Relaxed structures: amorphous Ta71Y29 oxide

A learned potential made each cell by melting and quenching, and DFT then relaxed it at 0 K.

A cell of the glass, with its volume free (O71Ta23Y9), relaxed in r2SCAN+rVV10:
103
Lattice="11.176 0 0 0 11.176 0 0 0 11.176" pbc="T T T"
O 3.022 2.286 0.075
Ta 10.289 2.879 0.148
Y 5.909 4.916 0.182
O 1.113 6.785 0.193
Ta 7.552 1.447 0.365
Y 1.53 0.639 0.631
O 6.264 2.777 0.561
O 9.695 4.721 0.811
Ta 0.072 8.427 0.815
Ta 3.066 7.29 0.881
O 8.442 10.327 0.909
O 3.553 11.171 1.275
O 6.276 0.439 1.431
O 0.478 2.529 1.389
O 8.997 2 1.478
O 4.362 4.217 1.819
O 7.205 5.542 1.756
O 1.753 8.868 1.759
O 4.381 8.26 1.942
Ta 4.984 10.145 1.899
Y 4.756 2.013 2.136
Ta 9.028 5.7 2.327
O 2.54 6.131 2.333
O 10.849 6.643 2.306
O 8.49 7.62 2.361
O 10.494 9.297 2.399
Ta 8.501 9.53 2.582
O 1.02 0.32 2.838
O 6.613 9.295 2.822
O 4.851 0.011 3.468
O 1.639 4.104 3.474
Ta 3.608 4.646 3.486
Y 6.347 7.051 3.517
Ta 1.104 9.753 3.526
Y 0.265 2.362 3.554
O 10.291 4.506 3.581
Ta 0.783 5.849 3.692
O 6.519 2.375 3.768
O 1.293 7.751 3.964
O 8.158 5.518 4.077
O 8.583 10.707 4.088
O 4.029 2.944 4.16
O 5.354 5.154 4.169
O 2.738 9.693 4.452
O 2.618 5.909 4.83
O 4.714 7.704 4.892
Y 6.453 0.3 4.95
O 11.051 9.752 4.957
O 10.117 1.537 5.084
Ta 2.924 7.846 5.106
O 7.544 7.795 5.086
Ta 5.963 3.417 5.218
O 1.482 1.983 5.33
O 10.902 6.248 5.295
Ta 9.313 4.893 5.531
Ta 9.714 11.016 5.783
O 7.743 3.775 6.095
O 6.095 9.781 6.189
O 5.799 1.946 6.328
O 10.607 3.757 6.347
O 4.736 4.49 6.539
O 9.063 9.279 6.536
O 8.141 0.549 6.602
O 1.992 8.03 6.723
Ta 0.445 2.196 6.811
Ta 7.252 8.482 6.756
O 8.967 6.079 6.904
O 0.136 0.125 7.018
Y 10.731 7.804 6.999
O 6.317 6.786 7.527
O 1.772 2.749 8.01
Y 8.005 2.086 8.113
Ta 4.752 5.338 8.128
O 10.167 1.753 8.235
O 3.582 6.822 8.32
O 8.599 7.866 8.444
O 3.868 9.772 8.406
O 0.798 9.324 8.517
Ta 2.551 8.49 8.627
O 6.638 9.455 8.607
O 0.471 6.585 8.655
Ta 7.805 6.134 8.763
O 4.552 1.159 9.008
O 6.436 4.661 9.003
Ta 11.047 11.12 9.06
O 3.883 4.022 9.177
O 9.425 10.345 9.218
Ta 3.048 2.204 9.408
O 9.322 5.186 9.361
Ta 5.396 10.592 9.368
O 1.847 0.617 9.524
O 6.99 0.608 9.795
O 8.553 2.612 10.249
Ta 10.961 5.832 10.172
O 0.361 4.041 10.288
Y 8.06 8.951 10.281
O 7.174 6.822 10.384
O 2.751 8.446 10.487
O 10.803 1.183 10.596
O 9.912 7.52 10.925
O 5.482 9.773 11.02
O 0.262 9.953 10.973
O 4.228 6.254 11.123

A cell of the glass, with its volume free (O66Ta21Y9), relaxed in r2SCAN+rVV10:
96
Lattice="10.9026 0 0 0 10.9026 0 0 0 10.9026" pbc="T T T"
O 9.035 2.994 0.013
Ta 10.678 9.448 0.045
O 8.953 10.524 0.318
Ta 2.447 2.633 0.439
O 3.733 4.022 0.502
Ta 8.086 7.07 0.827
O 7.047 8.699 0.813
Ta 7.177 10.636 1.112
O 2.691 0.885 1.21
Ta 2.751 7.494 1.188
Ta 7.815 3.569 1.343
O 3.332 9.354 1.27
O 5.171 0.065 1.381
O 7.141 5.473 1.533
O 1.175 3.221 1.698
O 7.716 1.542 1.828
O 4.221 6.626 1.841
O -0.001 9.711 1.973
O 9.04 7.129 2.354
O 9.397 3.895 2.521
O 1.49 7.182 2.491
Ta 3.703 0.013 2.832
O 6.44 3.459 2.826
O 7.058 10.297 3.072
Y 5.511 5.449 3.173
Ta 0.228 3.878 3.292
O 1.969 10.876 3.561
O 1.894 4.874 3.674
O 6.498 7.38 3.722
O 4.402 1.452 3.791
Ta 0.472 9.656 3.801
Y 6.811 1.624 3.863
O 4.39 9.469 3.874
O 10.558 5.446 4.324
Ta 1.317 6.583 4.44
O 10.669 7.957 4.434
O 0.132 2.509 4.549
Y 8.75 6.796 4.499
Ta 6.366 9.082 4.476
O 1.965 8.608 4.602
O 7.385 5.077 4.932
O 3.422 6.774 4.889
O 10.464 10.738 4.968
O 4.755 4.578 5.175
O 8.043 8.831 5.303
O 6.118 0.089 5.384
O 8.386 1.431 5.711
Ta 3.359 8.883 5.929
Y 3.882 1.877 6.012
O 6.116 2.622 5.965
Ta 10.265 1.582 6.12
O 5.34 8.601 6.095
O 3.458 10.67 6.181
O 1.515 6.084 6.339
Ta 6.447 4.473 6.358
Ta 3.545 5.567 6.396
O 2.775 3.736 6.46
O 9.444 6.821 6.743
Ta 6.865 0.791 6.98
O 1.26 1.279 7
O 5.384 5.936 7.117
O 1.545 9.189 7.103
O 10.143 3.071 7.21
Y 9.138 8.961 7.227
O 3.485 7.658 7.475
O 9.94 0.275 7.626
O 7.796 4.681 7.702
O 5.168 1.147 7.82
O 7.291 10.092 7.802
Y 1.108 3.954 7.891
Ta 1.013 10.666 8.196
Y 5.783 8.027 8.271
O 7.483 2.096 8.367
O 2.919 5.369 8.379
Ta 8.956 5.97 8.458
O 7.916 7.603 8.555
O 4.947 3.78 8.666
O 10.862 5.693 8.744
Y 1.511 7.34 8.676
O 10.757 9.031 8.83
O 2.584 10.614 9.267
Ta 5.841 2.251 9.493
Y 9.091 1.283 9.734
O 1.628 2.85 9.729
O 4.948 9.401 9.77
Ta 4.161 5.164 9.866
O 5.423 6.445 9.881
O 0.213 0.272 10.007
O 4.176 1.587 10.286
O 8.518 5.755 10.314
O 6.771 0.694 10.363
O 2.675 6.363 10.529
Ta 3.89 10.557 10.659
O 9.575 7.978 10.844
O 1.428 8.471 10.769
O 6.396 3.394 10.855

A cell of the glass, with its volume free (O66Ta21Y9), relaxed in r2SCAN+rVV10:
96
Lattice="10.9344 0 0 0 10.9344 0 0 0 10.9344" pbc="T T T"
O 3.026 4.768 0.121
O 7.346 8.32 0.055
Ta 0.931 4.311 0.193
O 4.859 6.81 0.311
O 5.717 0.032 0.378
O 8.81 10.735 0.375
O 2.915 0.334 0.462
Y 7.978 3.742 0.638
O 10.253 7.982 0.71
O 1.376 6.217 1.1
O 10.144 4.955 1.244
Ta 4.769 1.677 1.335
Ta 3.301 6.448 1.315
O 7.181 5.762 1.522
O 9.678 2.384 1.597
O 3.084 8.368 1.579
Y 8.527 9.092 1.767
O 6.401 2.448 1.858
Ta 10.599 6.715 2.039
Ta 2.956 10.212 1.957
O 1.19 3.635 2.074
O 3.735 2.782 2.336
O 4.43 0.158 2.671
O 8.879 7.152 2.839
Ta 10.464 3.504 2.922
O 3.637 5.749 2.926
O 1.477 10.509 3.013
O 8.378 4.05 3.094
O 0.732 7.786 3.193
Ta 7.376 5.887 3.523
O 7.116 9.687 3.497
O 8.127 1.244 3.561
O 6.041 7.298 3.632
O 9.803 9.969 3.634
O 10.715 5.277 3.743
O 6.02 4.561 3.937
Ta 7.064 2.801 4.024
Y 3.801 3.983 4.212
O 10.928 2.311 4.356
Ta 0.598 9.221 4.425
O 5.283 2.284 4.664
Ta 8.432 10.749 4.737
Ta 6.185 8.698 4.885
O 3.063 1.392 5.137
O 8.23 6.019 5.146
O 2.364 8.692 5.079
O 4.692 9.752 5.501
Ta 1.323 1.806 5.642
O 7.843 2.933 5.624
O 6.712 0.382 5.705
O 1.964 3.71 5.712
O 10.542 8.281 5.657
Y 10.327 6.124 5.765
O 7.852 9.039 5.789
O 0.816 10.781 5.778
Ta 4.869 0.883 6.002
O 3.693 5.435 6.186
O 9.351 0.406 6.279
O 6.047 7.344 6.299
Ta 2.954 9.256 6.775
O 1.344 6.612 7.13
O 0.057 4.416 7.29
Ta 2.054 4.866 7.347
O 3.504 0.065 7.377
O 1.002 1.653 7.471
Y 7.709 1.746 7.514
O 5.404 1.809 7.459
Ta 4.912 6.272 7.478
O 3.95 8.034 7.678
O 1.402 9.282 7.836
Ta 10.76 10.794 7.793
O 9.499 6.625 7.937
Y 7.824 8.279 7.867
O 8.341 3.778 7.992
O 5.437 4.536 8.053
O 9.79 9.246 8.341
O 2.876 3.397 8.418
O 7.091 10.31 8.573
O 9.516 1.002 8.685
Ta 9.603 4.778 8.749
O 3.409 5.805 8.741
O 6.278 6.933 8.842
Y 0.335 7.654 8.884
Y 2.636 1.288 9.25
O 0.782 0.052 9.5
Ta 4.363 4.165 9.65
O 0.636 5.506 9.585
O 7.456 1.931 10.031
O 8.344 5.596 10.101
O 10.054 3.53 10.18
Ta 7.239 0.116 10.29
O 4.357 2.353 10.417
O 1.386 2.583 10.567
O 5.94 4.526 10.602
Y 10.369 1.343 10.673
Ta 6.718 6.567 10.738

A cell of the glass, with its volume free (O71Ta23Y9), relaxed in r2SCAN+rVV10:
103
Lattice="11.145 0 0 0 11.145 0 0 0 11.145" pbc="T T T"
O 5.802 6.199 0
Ta 7.054 2.527 0.414
O 3.124 4.768 0.371
O 7.667 9.538 0.634
O 0.408 6.746 0.685
O 4.822 9.861 0.697
O 8.599 6.825 0.901
Y 10.213 1.24 0.972
O 3.408 2.358 1.058
O 5.66 3.802 1.116
O 0.49 2.847 1.207
O 3.798 6.949 1.316
O 6.156 1.308 1.556
O 8.538 2.776 1.847
Ta 1.954 3.754 1.788
Ta 5.457 5.809 1.965
O 8.75 0.14 2.268
O 2.016 9.251 2.338
Y 6.236 10.339 2.272
O 1.317 5.207 2.632
O 6.183 7.376 2.592
O 7.253 5.174 2.652
O 0.203 0.086 2.836
Y 1.161 7.334 2.806
O 3.595 0.343 2.926
O 10.25 8.522 2.881
Y 4.752 2.325 3.026
Y 8.384 7.148 2.969
O 4.456 4.935 3.288
O 2.434 2.862 3.39
Ta 9.712 10.242 3.424
Ta 2.052 10.69 3.432
Ta 8.204 3.722 3.468
O 7.854 9.299 3.797
O 9.412 5.322 3.948
O 5.019 9.241 3.937
O 6.642 3.078 4.098
O 6.13 0.346 4.421
O 2.629 7.132 4.613
O 0.144 6.991 4.859
O 9.188 2.955 5.032
O 4.121 1.993 5.134
Ta 6.357 9.306 5.13
O 2.05 9.547 5.096
O 1.65 0.817 5.171
O 0.62 3.923 5.167
O 9.73 10.802 5.216
Y 4.429 6.034 5.269
Ta 2.238 2.821 5.374
Ta 10.602 5.391 5.567
O 6.222 7.46 5.588
O 3.236 4.293 5.977
Ta 5.457 0.952 6.119
Ta 1.745 7.588 6.241
O 7.382 1.211 6.568
O 9.1 5.755 6.634
O 8.216 8.996 6.589
O 5.715 10.225 6.647
O 5.974 5.117 6.711
O 11.121 8.898 6.722
Ta 2.128 10.748 6.674
Ta 8.901 2.257 6.754
O 3.715 0.366 7.027
O 3.201 6.665 7.041
Ta 9.719 10.02 7.02
O 0.725 6.058 7.068
O 1.707 2.554 7.182
Y 7.479 6.967 7.299
O 10.01 0.901 7.377
O 5.357 2.506 7.374
O 2.382 9.028 7.565
O 10.261 3.445 7.662
Y 2.355 4.714 7.988
O 7.902 3.251 8.185
Ta 6.001 4.036 8.195
O 0.931 11.012 8.187
Y 0.6 1.948 8.921
O 7.146 5.523 8.912
O 9.265 10.135 8.936
O 4.431 4.785 9.228
Ta 9.449 4.067 9.364
O 6.053 10.513 9.386
O 4.819 7.891 9.514
O 7.596 8.112 9.511
O 0.241 8.337 9.474
O 2.61 2.803 9.579
O 0.275 4.563 9.569
O 2.158 6.29 9.611
O 9.501 6.079 9.674
O 3.053 10.917 9.7
Ta 1.386 9.851 9.753
O 5.779 2.615 10.015
Ta 0.267 6.518 10.08
Ta 4.445 9.706 10.111
Ta 7.763 10.225 10.104
O 10.009 2.48 10.184
Ta 7.638 6.535 10.527
Ta 3.748 6.734 10.617
O 2.705 8.581 10.591
Ta 4.022 3.236 10.677
O 7.995 0.952 10.755
O 8.053 4.155 10.795
O 0.431 11.048 10.8

A cell of the glass, with its volume free (O66Ta21Y9), relaxed in r2SCAN+rVV10:
96
Lattice="11.1681 0 0 0 11.1681 0 0 0 11.1681" pbc="T T T"
O 4.859 9.848 0.114
Ta 10.032 6.331 0.25
O 4.442 4.385 0.473
Ta 0.719 10.684 0.518
O 1.478 3.841 0.727
Y 6.287 5.469 1.042
O 0.172 9.083 1.12
O 8.671 5.273 1.187
O 3.905 0.865 1.484
Y 1.722 7.58 1.602
O 1.043 0.787 1.869
O 10.115 2.851 1.927
O 10.968 6.38 1.932
O 6.793 3.442 2.05
O 6.181 7.564 2.183
Y 5.022 9.449 2.297
O 2.609 9.707 2.393
O 2.364 5.619 2.499
Ta 8.788 3.869 2.609
Y 0.827 3.811 2.796
O 4.931 5.126 2.948
Ta 2.647 0.659 2.969
O 6.622 10.852 2.965
O 3.664 7.734 3.16
O 7.327 5.447 3.427
O 8.563 8.185 3.483
O 2.334 2.33 3.606
Ta 6.034 3.7 3.829
O 10.081 4.678 3.774
O 0.961 8.101 3.849
Ta 6.98 7.366 3.898
Ta 3.436 5.851 3.987
Y 10.173 6.882 3.966
O 7.964 2.956 4.127
O 4.046 10.801 4.081
O 5.424 1.905 4.185
Ta 2.499 8.957 4.328
O 1.458 10.808 4.366
Ta 6.052 0.118 4.632
O 5.998 8.967 4.645
O 1.682 4.962 4.74
O 10.373 1.317 4.872
O 4.127 4.184 4.941
O 5.657 6.486 5.343
O 3.084 7.275 5.418
O 8.266 6.55 5.509
Ta 0.275 0.229 5.823
O 6.427 3.881 5.829
O 7.395 0.683 5.863
O 11.092 6.601 5.931
Y 8.838 2.505 6.058
O 2.85 9.623 6.247
O 10.97 9.552 6.201
Ta 0.958 4.912 6.481
O 5.196 10.617 6.468
O 10.823 3.678 6.607
Ta 7.028 5.725 6.635
Y 4.912 8.231 6.606
O 1.812 1.046 6.654
Ta 4.428 3.71 6.757
Ta 3.437 0.125 7.041
O 2.595 4.067 7.121
O 4.563 1.833 7.187
Ta 11.151 7.979 7.299
O 10.417 0.839 7.478
O 8.307 4.579 7.562
O 6.732 7.223 7.718
O 5.266 4.962 7.773
O 1.014 6.241 7.966
Y 6.428 0.44 8.123
O 9.563 7.861 8.1
O 8.064 2.067 8.235
O 3.747 7.693 8.511
O 1.156 8.612 8.662
O 5.868 9.394 8.777
O 3.665 10.908 8.794
Ta 9.521 0.853 9.109
O 8.244 10.637 9.055
Y 7.861 8.389 9.298
Ta 8.525 3.867 9.359
Ta 2.074 7.043 9.44
O 2.7 5.226 9.549
O 9.819 5.165 9.882
Ta 4.801 8.4 10.02
O 5.664 1.013 10.094
O 3.085 2.094 10.151
O 9.555 2.433 10.177
O 7.093 4.324 10.305
O 10.694 11.159 10.309
O 6.126 7.273 10.551
Ta 4.027 0.524 10.744
Ta 2.935 3.872 10.811
O 0.705 6.813 10.753
O 2.326 10.533 10.842
O 3.177 7.684 10.989
O 9.002 7.768 11.044
